Computed properties of KNaAl2Po3Te (C2)

KNaAl2Po3Te was derived from NaAlPo2 (I4/mcm; itself a constructed crystal) by replacing 25% of the Po by Te in an ordered pattern, then replacing 50% of the Na by K in an ordered pattern.

Method
Structure relaxed by HSE06 in our DFT code. Relaxed separately: r2SCAN (our DFT code).

Computing times, on virtual CPUs of a shared Intel Xeon server
Method | k-points | One run
HSE06 (our DFT code) | 4×4×4 | 3.3 min on 4 CPUs
r2SCAN (our DFT code) | 4×4×4 | 2.7 min on 1 CPU
r2SCAN+SOC (our DFT code) | 4×4×4 | 2.1 min on 6 CPUs
revPBE0 (VASP) | 3×3×3 | not given
One run is the wall time to compute the 8-atom cell from scratch, at fixed geometry with those k-points, plus any analysis of its bands, orbitals and charges, which differs between methods. Semilocal runs correct the energies, forces and stresses of revPBE0 (VASP) for a coarse k-mesh, and a single run's time leaves them out.

Spin-orbit coupling is left out of the properties listed below, though the crystal holds Te. Spin-orbit coupling splits the 6p bands of Po by 2 eV or more, so the gaps, masses and densities of states of a method without it are rough.

Structure
The crystal is monoclinic (C2). Its primitive cell in POSCAR format:
KNaAl2Po3Te
1.0
-4.2969 4.2969 3.4904
4.3224 -4.3224 3.5511
4.3159 4.3414 -3.5208
K Na Al Te Po
1 1 2 1 3
Direct
0.2499 0.2499 0.9998
0.7489 0.7489 0.9978
0.7485 0.2497 0.5033
0.2548 0.7536 0.5033
0.6649 0.1649 0.8298
0.3292 0.8292 0.1584
0.1745 0.3324 0.5038
0.8293 0.6714 0.5038

Properties
Band gap (eV): HSE06 gives 1.83, r2SCAN gives 1.58
Formation energy (eV/atom): HSE06 gives −0.709, r2SCAN gives −0.717
Volume per atom (Å³): HSE06 gives 32.84, r2SCAN gives 33.04
Harmonic-mean electron mass (m_e): r2SCAN gives 0.308

In HSE06 the gap is indirect. PBEsol+SOC in the program VASP disagrees on the band gap, giving 0.77 eV. revPBE0 typically makes a semiconductor's gap 0.6 eV too wide. The hybrid revPBE0 in the program VASP disagrees on the band gap, giving 2.56 eV. MS1 in the program VASP has no result, as its relaxation didn't settle in 14 steps.

Stability
At 0 K, HSE06 finds a vibration that is very soft or unstable, though PBEsol in our DFT code finds no imaginary vibration at the zone centre. Its HSE06 energy of mixing from Na2Al2Po3Te and K2Al2Po3Te in the Fmm2 structure is +7 meV/atom.